Relaxed structures from a DFT study of Hf(OtBu)4 adsorbed on bare Cu2O(111)

They can include metastable forms and reference structures, such as a clean host or a free molecule. Learned potentials proposed many of the starting structures, and made any amorphous part.

A slab (C16Cu64H36HfO36), relaxed in r2SCAN+rVV10 with the first 48 atoms held:
153
Lattice="11.9648 0 0 -5.9824 10.3618 0 0 0 33" pbc="T T F"
O 3.5 1.739 5
O 9.482 1.739 5
O 0.509 6.92 5
O 6.491 6.92 5
Cu -1.04 2.603 5.627
Cu 4.942 2.603 5.627
Cu -4.031 7.784 5.627
Cu 1.951 7.784 5.627
Cu 3.378 0.077 5.687
Cu 9.361 0.077 5.687
Cu 2.124 2.662 5.716
Cu 8.107 2.662 5.716
Cu 0.387 5.258 5.687
Cu 6.369 5.258 5.687
Cu -0.867 7.843 5.716
Cu 5.116 7.843 5.716
O 0.505 3.472 6.111
O 6.487 3.472 6.111
O -2.486 8.653 6.111
O 3.496 8.653 6.111
Cu -2.011 4.684 6.224
Cu 3.971 4.684 6.224
Cu -5.002 9.865 6.224
Cu 0.98 9.865 6.224
O -0.15 0.395 7.472
O 5.833 0.395 7.472
O -3.141 5.576 7.472
O 2.841 5.576 7.472
Cu 0.05 3.676 7.914
Cu 6.032 3.676 7.914
Cu -2.941 8.857 7.914
Cu 3.041 8.857 7.914
Cu 1.334 1.229 8.211
Cu 4.325 1.218 8.158
Cu 7.316 1.229 8.211
Cu 10.307 1.218 8.158
Cu -1.658 6.41 8.211
Cu 1.334 6.399 8.158
Cu 4.325 6.41 8.211
Cu 7.316 6.399 8.158
Cu 2.772 3.872 8.253
Cu 8.754 3.872 8.253
Cu -0.219 9.053 8.253
Cu 5.763 9.053 8.253
O 2.842 2.11 8.836
O 8.824 2.11 8.836
O -0.149 7.291 8.836
O 5.833 7.291 8.836
O -0.285 3.833 9.735
O 5.699 4.033 9.724
O -3.165 8.891 9.761
O 2.703 8.94 9.754
Cu -0.197 2.075 10.343
Cu 4.263 9.831 10.26
Cu -1.717 9.923 10.321
Cu 1.252 9.935 10.345
Cu 5.715 2.307 10.419
Cu -4.645 9.791 10.435
Cu -1.788 4.64 10.513
Cu 1.231 4.631 10.509
Cu 4.175 4.796 10.484
Cu 7.223 4.772 10.502
Cu -3.192 7.199 10.547
Cu 2.684 7.252 10.544
Cu 8.575 2.018 10.648
Cu 5.719 7.505 10.633
Cu 2.851 1.99 10.656
Cu -0.193 7.063 10.653
O 5.751 0.534 10.93
O 11.771 0.323 10.958
O 2.67 5.547 11.299
O 8.725 5.502 11.331
O 5.599 7.702 12.45
Cu 10.732 0.301 12.55
O 2.907 1.879 12.486
O 8.316 1.942 12.48
O -0.205 6.814 12.481
Cu -0.318 9.847 12.502
Cu 1.214 2.606 12.635
Cu 5.61 5.864 12.58
Cu 4.283 3.09 12.668
Cu 6.952 3.134 12.717
Cu -0.292 4.988 12.692
Cu 3.037 0.066 12.783
Cu 10.005 2.618 12.772
Cu -4.61 8.22 12.751
Cu -1.655 7.866 12.881
Cu 8.342 0.189 13.033
Cu 1.144 7.951 12.993
Cu 3.951 8.352 12.959
Cu 2.97 5.347 13.131
Cu 8.255 5.416 13.143
O -0.358 3.266 13.235
O 5.598 4.197 13.406
O -3.062 8.782 13.5
O 2.439 8.915 13.78
H 5.589 1.422 14.425
H 5.595 9.043 14.728
H -1.642 4.391 14.849
H 0.862 5.806 14.766
H 1.322 3.379 14.881
O 3.46 5.039 14.939
O 7.706 5.173 14.952
H -2.085 6.791 14.987
H 4.005 1.566 15.204
Hf 5.585 4.996 15.32
C 5.031 1.226 15.351
H -4.79 8.666 15.435
H 5.015 0.144 15.51
H 7.674 1.816 15.661
H 9.319 3.219 15.717
C 1.368 5.979 15.724
H 1.816 6.973 15.709
C 6.165 9.006 15.665
C -2.192 4.21 15.775
C 1.803 3.521 15.851
C -2.604 6.656 15.942
H 3.477 8.407 15.859
H 2.566 2.755 15.988
C 2.419 4.907 15.962
C 8.721 5.28 16.007
H -3.348 7.445 16.03
H -5.741 10.025 16.056
O 5.513 6.743 16.19
O 5.632 3.352 16.32
C 5.702 1.94 16.522
H 0.605 5.947 16.505
C 7.164 1.509 16.578
H 1.038 3.384 16.62
H -1.467 4.207 16.592
H 7.235 0.422 16.653
H -1.868 6.771 16.742
C 5.463 8.086 16.662
C 4.012 8.545 16.799
H 3.989 9.611 17.042
H 7.681 1.947 17.433
C 3.031 5.067 17.351
C 8.074 5.07 17.373
H 7.68 4.062 17.472
H 3.762 4.282 17.549
H 7.267 5.782 17.546
H 3.514 6.034 17.463
H 3.491 8.012 17.595
C 4.99 1.616 17.831
H 3.933 1.878 17.769
H 7.227 7.95 17.927
C 6.16 8.157 18.02
H 5.067 0.55 18.055
H 2.242 4.983 18.101
H 8.824 5.225 18.151
H 6.043 9.152 18.453
H 5.44 2.179 18.651
H 5.72 7.429 18.706

A slab (C16Cu64H36HfO36), relaxed in r2SCAN+rVV10 with the first 48 atoms held:
153
Lattice="11.9648 0 0 -5.9824 10.3618 0 0 0 33" pbc="T T F"
O 3.5 1.739 5
O 9.482 1.739 5
O 0.509 6.92 5
O 6.491 6.92 5
Cu -1.04 2.603 5.627
Cu 4.942 2.603 5.627
Cu -4.031 7.784 5.627
Cu 1.951 7.784 5.627
Cu 3.378 0.077 5.687
Cu 9.361 0.077 5.687
Cu 2.124 2.662 5.716
Cu 8.107 2.662 5.716
Cu 0.387 5.258 5.687
Cu 6.369 5.258 5.687
Cu -0.867 7.843 5.716
Cu 5.116 7.843 5.716
O 0.505 3.472 6.111
O 6.487 3.472 6.111
O -2.486 8.653 6.111
O 3.496 8.653 6.111
Cu -2.011 4.684 6.224
Cu 3.971 4.684 6.224
Cu -5.002 9.865 6.224
Cu 0.98 9.865 6.224
O -0.15 0.395 7.472
O 5.833 0.395 7.472
O -3.141 5.576 7.472
O 2.841 5.576 7.472
Cu 0.05 3.676 7.914
Cu 6.032 3.676 7.914
Cu -2.941 8.857 7.914
Cu 3.041 8.857 7.914
Cu 1.334 1.229 8.211
Cu 4.325 1.218 8.158
Cu 7.316 1.229 8.211
Cu 10.307 1.218 8.158
Cu -1.658 6.41 8.211
Cu 1.334 6.399 8.158
Cu 4.325 6.41 8.211
Cu 7.316 6.399 8.158
Cu 2.772 3.872 8.253
Cu 8.754 3.872 8.253
Cu -0.219 9.053 8.253
Cu 5.763 9.053 8.253
O 2.842 2.11 8.836
O 8.824 2.11 8.836
O -0.149 7.291 8.836
O 5.833 7.291 8.836
O -0.187 4.014 9.719
O -3.289 8.886 9.749
O 5.781 3.845 9.759
O 2.766 8.927 9.769
Cu 1.241 9.836 10.327
Cu -4.734 9.904 10.324
Cu 5.732 2.099 10.398
Cu -0.194 2.26 10.355
Cu -1.797 9.768 10.423
Cu 4.251 9.877 10.355
Cu 4.289 4.681 10.498
Cu 7.289 4.674 10.482
Cu -1.707 4.767 10.513
Cu 1.347 4.78 10.487
Cu 2.817 1.923 10.649
Cu -3.234 7.211 10.564
Cu 2.831 7.246 10.576
Cu 8.881 2.022 10.654
Cu 5.771 7.211 10.654
Cu -0.145 7.421 10.655
O -0.255 0.491 10.911
O 5.687 0.342 10.973
O 2.855 5.538 11.323
O 8.735 5.507 11.32
O 2.783 1.795 12.478
O 8.996 1.975 12.484
O 5.711 7.087 12.485
O -0.105 7.562 12.49
Cu 6.561 0.331 12.65
Cu 1.341 2.939 12.584
Cu -1.468 3.045 12.577
Cu 5.809 5.24 12.582
Cu -0.08 5.72 12.591
Cu 5.981 9.997 12.579
Cu 4.373 2.709 12.719
Cu 7.354 2.712 12.844
Cu -1.77 8.239 12.845
Cu 2.566 0.023 12.909
Cu 7.233 7.966 13
Cu 4.3 8.151 12.983
Cu 1.445 8.389 13.004
Cu 8.965 0.249 13.076
O -0.027 3.999 13.095
Cu 3.255 5.092 13.1
Cu 8.398 5.131 13.118
O 5.843 3.577 13.467
O -3.281 8.759 13.68
O 2.938 8.983 13.821
H 5.641 0.928 14.621
H -1.488 5.645 14.646
H 1.243 5.778 14.614
H -1.671 3.229 14.752
H 1.478 3.314 14.828
O 3.764 4.735 14.912
O 7.95 4.656 14.909
H 4.032 1.318 15.257
Hf 5.851 4.519 15.364
H 2.377 6.872 15.441
H 4.92 8.437 15.431
C 4.987 0.849 15.507
C -1.99 5.771 15.613
C 1.784 5.962 15.551
H -2.541 6.712 15.6
H -4.503 8.169 15.64
C 9.776 3.273 15.713
H -1.171 10.149 15.697
H 9.076 2.441 15.781
C 1.907 3.466 15.821
C 9.048 4.598 15.884
C 2.673 4.778 15.894
H 7.619 0.958 16
H 2.56 2.627 16.061
H 1.038 6.123 16.332
O 5.81 2.922 16.427
H -1.212 5.825 16.378
O 5.914 6.164 16.39
H -1.433 3.156 16.494
H 1.08 3.476 16.536
C 4.825 8.302 16.511
C 5.655 1.527 16.698
H 3.851 7.856 16.71
C -4.676 8.126 16.717
C 7.031 0.911 16.92
C 5.965 7.434 17.034
H 4.849 9.29 16.977
H -4.693 9.151 17.095
H -3.833 7.614 17.183
H 0.952 10.221 17.196
C 8.501 4.67 17.306
C 3.225 4.947 17.304
H 3.691 5.917 17.429
H 7.812 3.846 17.504
H 3.956 4.172 17.547
H 7.986 5.606 17.489
H 7.569 1.432 17.714
H 3.805 1.812 17.79
C 4.797 1.387 17.951
H -2.632 4.585 18.008
H 2.402 4.859 18.017
H 4.679 0.335 18.218
C 5.842 7.233 18.546
H 5.268 1.909 18.786
H 4.881 6.795 18.816
H 6.631 6.574 18.911
H 5.934 8.193 19.058

A slab (C16Cu64H36HfO36), relaxed in r2SCAN+rVV10 with the first 48 atoms held:
153
Lattice="11.9648 0 0 -5.9824 10.3618 0 0 0 33" pbc="T T F"
O 3.5 1.739 5
O 9.482 1.739 5
O 0.509 6.92 5
O 6.491 6.92 5
Cu -1.04 2.603 5.627
Cu 4.942 2.603 5.627
Cu -4.031 7.784 5.627
Cu 1.951 7.784 5.627
Cu 3.378 0.077 5.687
Cu 9.361 0.077 5.687
Cu 2.124 2.662 5.716
Cu 8.107 2.662 5.716
Cu 0.387 5.258 5.687
Cu 6.369 5.258 5.687
Cu -0.867 7.843 5.716
Cu 5.116 7.843 5.716
O 0.505 3.472 6.111
O 6.487 3.472 6.111
O -2.486 8.653 6.111
O 3.496 8.653 6.111
Cu -2.011 4.684 6.224
Cu 3.971 4.684 6.224
Cu -5.002 9.865 6.224
Cu 0.98 9.865 6.224
O -0.15 0.395 7.472
O 5.833 0.395 7.472
O -3.141 5.576 7.472
O 2.841 5.576 7.472
Cu 0.05 3.676 7.914
Cu 6.032 3.676 7.914
Cu -2.941 8.857 7.914
Cu 3.041 8.857 7.914
Cu 1.334 1.229 8.211
Cu 4.325 1.218 8.158
Cu 7.316 1.229 8.211
Cu 10.307 1.218 8.158
Cu -1.658 6.41 8.211
Cu 1.334 6.399 8.158
Cu 4.325 6.41 8.211
Cu 7.316 6.399 8.158
Cu 2.772 3.872 8.253
Cu 8.754 3.872 8.253
Cu -0.219 9.053 8.253
Cu 5.763 9.053 8.253
O 2.842 2.11 8.836
O 8.824 2.11 8.836
O -0.149 7.291 8.836
O 5.833 7.291 8.836
O 5.675 3.93 9.729
O -0.329 3.956 9.73
O 2.828 8.897 9.761
O -3.226 8.964 9.758
Cu 5.757 2.165 10.308
Cu -1.697 9.855 10.334
Cu -0.284 2.216 10.38
Cu 1.355 9.83 10.383
Cu 4.304 9.849 10.378
Cu -4.695 9.883 10.434
Cu 1.178 4.749 10.499
Cu 4.165 4.719 10.513
Cu 7.164 4.739 10.542
Cu -1.833 4.775 10.48
Cu 2.638 2.078 10.643
Cu 8.59 2.167 10.64
Cu 2.764 7.216 10.581
Cu -3.26 7.28 10.561
Cu 5.831 7.276 10.657
Cu -0.187 7.439 10.65
O 5.823 0.397 10.878
O -0.214 0.469 10.989
O 2.671 5.503 11.331
O 8.661 5.572 11.317
O 2.382 2.075 12.458
O 8.388 2.188 12.462
O 5.839 7.297 12.484
O -0.225 7.557 12.478
Cu 5.059 0.755 12.572
Cu 5.619 5.45 12.613
Cu -0.379 5.696 12.557
Cu 0.821 2.993 12.723
Cu 4.335 8.354 12.659
Cu 8.647 0.413 12.792
Cu 11.221 0.609 12.793
Cu 6.734 2.91 12.83
Cu 10.006 3.008 12.775
Cu -4.584 8.275 12.76
Cu 1.393 8.367 12.761
Cu 3.938 2.938 12.914
Cu -1.751 8.466 12.932
Cu 2.676 0.351 12.977
Cu 2.058 5.278 13.091
Cu -2.844 5.515 13.126
O -0.544 4.017 13.419
O 2.888 9.119 13.439
O 5.355 3.863 13.489
O -3.255 9.083 13.705
H 3.384 6.899 14.226
H 0.454 0.434 14.332
H 10.571 0.353 14.585
H 6.979 5.247 14.617
H 7.51 6.962 14.643
H 4.161 5.373 14.771
O 1.43 5.209 14.949
C 11.581 0.234 15.033
O -2.302 5.318 14.983
C 3.619 6.267 15.089
C 7.353 6.061 15.245
H 5.688 9.547 15.325
H 1.529 7.852 15.445
Hf -0.447 4.416 15.505
O -0.428 2.512 15.731
H 4.28 6.857 15.73
C 2.359 5.913 15.851
C 8.626 5.662 15.963
H 6.575 6.285 15.98
H 1.886 1.301 16.066
H 7.884 3.657 16.089
H -2.742 7.714 16.073
C -0.261 1.199 16.214
C 1.668 7.191 16.306
H 3.269 4.098 16.541
H 9.622 0.984 16.733
C 1.132 1.067 16.822
C 8.334 4.395 16.759
C -2.848 6.867 16.757
H 0.698 6.982 16.756
C 2.739 4.953 16.966
H 2.277 7.723 17.041
H 1.308 0.048 17.173
C 10.596 0.901 17.22
H 9.237 3.968 17.189
H -1.89 6.673 17.231
O -0.439 4.837 17.43
H 1.857 4.597 17.485
H -3.573 7.14 17.529
H 7.632 4.592 17.573
H 4.716 10.254 17.625
H 1.251 1.755 17.658
H 3.398 5.443 17.688
H 10.631 1.614 18.045
C -0.407 4.923 18.859
H 1.259 6.319 18.929
H -0.331 7.093 18.875
H -2.465 5.622 19.049
H -0.041 2.808 19.136
H 1.44 3.776 19.143
H 9.692 3.873 19.243
C 0.23 6.248 19.278
C 0.394 3.758 19.445
C -1.818 4.843 19.445
H 0.231 6.329 20.366
H 0.361 3.805 20.535
H -1.759 4.966 20.528

The free adsorbate (C16H36HfO4), relaxed in r2SCAN+rVV10:
57
C16H36HfO4
Hf 0.016 0.018 0.072
C 1.163 -3.08 2.796
C 0.238 -2.848 1.606
C -1.223 -3.01 2.014
C 0.584 -3.796 0.46
O 0.431 -1.519 1.156
H 1.055 -4.095 3.183
H 2.201 -2.928 2.498
H 0.927 -2.375 3.595
H -1.47 -2.303 2.809
H -1.423 -4.021 2.374
H -1.873 -2.811 1.158
H -0.065 -3.599 -0.396
H 0.457 -4.838 0.759
H 1.62 -3.647 0.152
C -0.736 3.828 0.745
C -0.314 2.791 1.782
C -1.223 2.85 3.005
C 1.146 2.992 2.181
O -0.445 1.507 1.203
H -1.769 3.652 0.44
H -0.661 4.841 1.147
H -0.096 3.758 -0.137
H -1.161 3.825 3.492
H -2.258 2.672 2.71
H -0.933 2.082 3.724
H 1.446 2.227 2.899
H 1.786 2.911 1.3
H 1.299 3.974 2.633
C 3.239 1.727 -2.108
C 2.809 0.349 -1.616
C 2.673 -0.623 -2.785
C 3.794 -0.187 -0.581
O 1.543 0.481 -1.001
H 4.215 1.682 -2.595
H 2.51 2.114 -2.823
H 3.302 2.422 -1.269
H 1.933 -0.251 -3.495
H 2.345 -1.6 -2.423
H 3.624 -0.748 -3.306
H 4.788 -0.318 -1.012
H 3.869 0.506 0.259
H 3.448 -1.151 -0.201
C -3.745 0.185 -0.681
C -2.722 -0.281 -1.712
C -2.579 0.745 -2.832
C -3.105 -1.646 -2.276
O -1.469 -0.412 -1.07
H -4.731 0.311 -1.132
H -3.825 -0.547 0.126
H -3.434 1.138 -0.25
H -1.812 0.423 -3.539
H -2.284 1.711 -2.419
H -3.52 0.871 -3.372
H -4.069 -1.602 -2.786
H -3.171 -2.379 -1.47
H -2.349 -1.983 -2.987

A slab (C16Cu64H36HfO36), relaxed in r2SCAN+rVV10 with the first 48 atoms held:
153
Lattice="11.9648 0 0 -5.9824 10.3618 0 0 0 33" pbc="T T F"
O 3.5 1.739 5
O 9.482 1.739 5
O 0.509 6.92 5
O 6.491 6.92 5
Cu -1.04 2.603 5.627
Cu 4.942 2.603 5.627
Cu -4.031 7.784 5.627
Cu 1.951 7.784 5.627
Cu 3.378 0.077 5.687
Cu 9.361 0.077 5.687
Cu 2.124 2.662 5.716
Cu 8.107 2.662 5.716
Cu 0.387 5.258 5.687
Cu 6.369 5.258 5.687
Cu -0.867 7.843 5.716
Cu 5.116 7.843 5.716
O 0.505 3.472 6.111
O 6.487 3.472 6.111
O -2.486 8.653 6.111
O 3.496 8.653 6.111
Cu -2.011 4.684 6.224
Cu 3.971 4.684 6.224
Cu -5.002 9.865 6.224
Cu 0.98 9.865 6.224
O -0.15 0.395 7.472
O 5.833 0.395 7.472
O -3.141 5.576 7.472
O 2.841 5.576 7.472
Cu 0.05 3.676 7.914
Cu 6.032 3.676 7.914
Cu -2.941 8.857 7.914
Cu 3.041 8.857 7.914
Cu 1.334 1.229 8.211
Cu 4.325 1.218 8.158
Cu 7.316 1.229 8.211
Cu 10.307 1.218 8.158
Cu -1.658 6.41 8.211
Cu 1.334 6.399 8.158
Cu 4.325 6.41 8.211
Cu 7.316 6.399 8.158
Cu 2.772 3.872 8.253
Cu 8.754 3.872 8.253
Cu -0.219 9.053 8.253
Cu 5.763 9.053 8.253
O 2.842 2.11 8.836
O 8.824 2.11 8.836
O -0.149 7.291 8.836
O 5.833 7.291 8.836
O 5.66 3.964 9.722
O -3.31 9.028 9.743
O 2.713 8.986 9.739
O -0.099 3.699 9.774
Cu 7.271 4.698 10.306
Cu -3.185 7.271 10.33
Cu -1.762 9.934 10.257
Cu 5.7 2.242 10.428
Cu -1.592 4.584 10.433
Cu 1.243 9.945 10.358
Cu -0.188 1.989 10.512
Cu 1.319 4.645 10.527
Cu 4.183 4.78 10.524
Cu 2.67 7.282 10.523
Cu -4.793 9.841 10.529
Cu 4.18 9.876 10.505
Cu 2.928 1.947 10.641
Cu -0.366 7.145 10.648
Cu 8.708 2.22 10.653
Cu 5.6 7.402 10.652
O -3.113 5.507 10.917
O 5.714 0.474 10.969
O 11.671 0.303 11.304
O 2.705 5.592 11.337
O 3.022 1.789 12.464
O 8.603 2.37 12.48
Cu 7.89 5.954 12.482
O -0.596 7.023 12.481
O 5.336 7.568 12.474
Cu 8.385 0.541 12.649
Cu 1.436 2.721 12.583
Cu -0.815 9.943 12.556
Cu -1.628 2.95 12.689
Cu 4.353 3.049 12.749
Cu -0.249 5.246 12.736
Cu 3.714 8.408 12.698
Cu 7.098 3.39 12.779
Cu 0.829 8.152 12.774
Cu 5.517 5.788 12.887
Cu 2.766 0.036 12.971
Cu -2.103 7.921 13.03
Cu 6.994 8.167 12.993
Cu -0.315 0.679 13.137
Cu 2.383 5.23 13.15
O 2.192 9.212 13.25
O -0.013 3.541 13.42
O 5.613 4.11 13.499
O -3.484 8.8 13.778
H -2.416 4.92 14.459
H 4.213 1.132 14.745
H 5.027 8.992 14.774
H 9.127 0.238 14.896
O -0.332 1.262 14.946
H 2.501 7.539 14.857
O 1.892 4.881 14.96
H 4.375 5.966 14.996
H 8.886 3.469 15.227
Hf 0.683 3.128 15.331
C 9.103 4.527 15.382
H 4.664 2.691 15.452
H 8.158 5.051 15.546
C 4.458 1.645 15.682
H -1.043 6.529 15.707
H 0.995 7.252 15.744
H 6.508 9.231 15.731
C 5.423 9.342 15.736
C 2.08 7.152 15.787
C 9.493 0.585 15.865
H -3.378 9.969 15.871
C 11.002 0.427 15.972
H 9.213 1.63 15.999
H 4.315 4.543 16.035
C 3.999 5.581 15.95
C 2.488 5.708 16.016
H 5.372 1.193 16.079
O 2.168 2.2 16.195
O -0.716 3.984 16.338
H 5.004 8.698 16.513
C -1.907 4.743 16.553
C -1.556 6.227 16.624
H 2.451 7.782 16.6
H 3.012 10.354 16.636
C 3.308 1.493 16.674
H -2.466 6.825 16.711
C 2.988 0.005 16.813
H 4.464 6.16 16.752
H -2.081 9.818 17.057
C 11.449 0.876 17.361
C 1.986 5.248 17.382
H 0.563 0.815 17.471
H 0.916 5.412 17.485
H -0.915 6.449 17.479
H -0.833 1.901 17.562
H 2.2 4.194 17.553
H -3.717 10.177 17.607
H 9.134 3.224 17.791
H 4.057 3.095 17.941
C 9.428 4.273 17.86
C 3.708 2.065 18.034
H 10.985 0.232 18.11
H 8.54 4.864 18.091
H 2.497 5.82 18.16
H 4.513 1.472 18.47
H 2.855 2.045 18.716
H -1.822 4.38 18.678

A slab (C16Cu64H36HfO36), relaxed in r2SCAN+rVV10 with the first 48 atoms held:
153
Lattice="11.9648 0 0 -5.9824 10.3618 0 0 0 33" pbc="T T F"
O 3.5 1.739 5
O 9.482 1.739 5
O 0.509 6.92 5
O 6.491 6.92 5
Cu -1.04 2.603 5.627
Cu 4.942 2.603 5.627
Cu -4.031 7.784 5.627
Cu 1.951 7.784 5.627
Cu 3.378 0.077 5.687
Cu 9.361 0.077 5.687
Cu 2.124 2.662 5.716
Cu 8.107 2.662 5.716
Cu 0.387 5.258 5.687
Cu 6.369 5.258 5.687
Cu -0.867 7.843 5.716
Cu 5.116 7.843 5.716
O 0.505 3.472 6.111
O 6.487 3.472 6.111
O -2.486 8.653 6.111
O 3.496 8.653 6.111
Cu -2.011 4.684 6.224
Cu 3.971 4.684 6.224
Cu -5.002 9.865 6.224
Cu 0.98 9.865 6.224
O -0.15 0.395 7.472
O 5.833 0.395 7.472
O -3.141 5.576 7.472
O 2.841 5.576 7.472
Cu 0.05 3.676 7.914
Cu 6.032 3.676 7.914
Cu -2.941 8.857 7.914
Cu 3.041 8.857 7.914
Cu 1.334 1.229 8.211
Cu 4.325 1.218 8.158
Cu 7.316 1.229 8.211
Cu 10.307 1.218 8.158
Cu -1.658 6.41 8.211
Cu 1.334 6.399 8.158
Cu 4.325 6.41 8.211
Cu 7.316 6.399 8.158
Cu 2.772 3.872 8.253
Cu 8.754 3.872 8.253
Cu -0.219 9.053 8.253
Cu 5.763 9.053 8.253
O 2.842 2.11 8.836
O 8.824 2.11 8.836
O -0.149 7.291 8.836
O 5.833 7.291 8.836
O -0.369 3.678 9.735
O 5.824 3.993 9.743
O -3.205 8.979 9.749
O 2.832 9.017 9.765
Cu 4.22 4.712 10.34
Cu -1.718 9.942 10.332
Cu 1.31 9.952 10.282
Cu 5.813 2.263 10.415
Cu 1.135 4.545 10.406
Cu 2.735 7.258 10.361
Cu -0.265 1.981 10.494
Cu -1.771 4.627 10.514
Cu 7.32 4.774 10.538
Cu -3.13 7.276 10.54
Cu 4.321 9.833 10.54
Cu -4.659 9.887 10.503
Cu 8.604 1.979 10.637
Cu -0.069 7.1 10.648
Cu 2.913 2.202 10.659
Cu 5.944 7.408 10.656
O 5.775 0.492 10.928
O 2.628 5.489 10.938
O -0.179 0.31 11.308
O -3.155 5.572 11.331
O 8.437 1.861 12.463
O 2.997 2.326 12.492
O 0.046 6.924 12.477
O 6.058 7.586 12.484
Cu 0.206 9.908 12.52
Cu 10.086 2.682 12.604
Cu 3.534 5.887 12.551
Cu 3.156 0.498 12.697
Cu 1.266 2.869 12.739
Cu -0.19 5.115 12.687
Cu -1.381 8.075 12.71
Cu -4.275 8.421 12.676
Cu 7.128 3.118 12.814
Cu 8.6 0.083 12.912
Cu 4.431 3.407 12.889
Cu 5.907 5.82 12.949
Cu 4.367 8.181 12.905
Cu 1.519 7.902 12.969
Cu -2.76 5.157 13.115
Cu -0.152 0.613 13.153
O -2.716 9.144 13.24
O -0.369 3.411 13.423
O 5.89 4.167 13.623
O 2.878 8.831 13.681
H 1.987 4.916 14.527
H -3.964 6.901 14.57
H 5.922 8.739 14.842
O -2.218 4.837 14.92
H -1.505 7.393 14.862
H -3.938 9.929 14.906
O -0.165 1.136 14.98
H 7.082 2.104 15.074
H 1.111 6.237 15.323
Hf -1.062 3.059 15.358
H 7.251 5.535 15.43
C 1.894 5.49 15.46
C 7.963 6.359 15.524
H 2.405 10.355 15.524
H 2.84 6.013 15.627
H 4.463 9.36 15.633
H 2.77 2.963 15.751
C 5.535 9.213 15.75
C -2.62 5.851 15.898
C -1.608 6.984 15.871
C -4.212 10.343 15.877
C 0.268 0.17 15.998
H 2.295 0.926 16.015
C 7.044 2.339 16.143
H 7.047 3.424 16.241
H -0.635 6.629 16.207
O 9.432 2.272 16.347
H 7.598 7.061 16.277
O 0.341 3.884 16.379
H 6.1 1.956 16.537
H -1.927 7.799 16.524
C 8.22 0.199 16.584
C 1.587 4.543 16.618
H 5.707 8.522 16.58
H -3.863 9.644 16.642
C 2.693 3.498 16.701
C 8.231 1.7 16.854
H 3.654 3.978 16.893
H 1.269 10.137 16.86
H 3.007 10.046 17.161
C -2.664 5.251 17.297
C -0.059 0.695 17.393
H 8.533 4.487 17.364
H 2.495 2.781 17.499
H 10.835 0.774 17.553
H 0.392 1.676 17.557
H -1.703 4.815 17.581
C 1.466 5.304 17.934
H 0.676 6.054 17.877
H -2.893 6.041 18.015
H 0.357 0.011 18.135
H 2.404 5.81 18.172
C 8.164 1.937 18.364
H 8.092 2.997 18.606
H 1.227 4.612 18.744
H 7.291 1.433 18.783
H 9.056 1.535 18.848
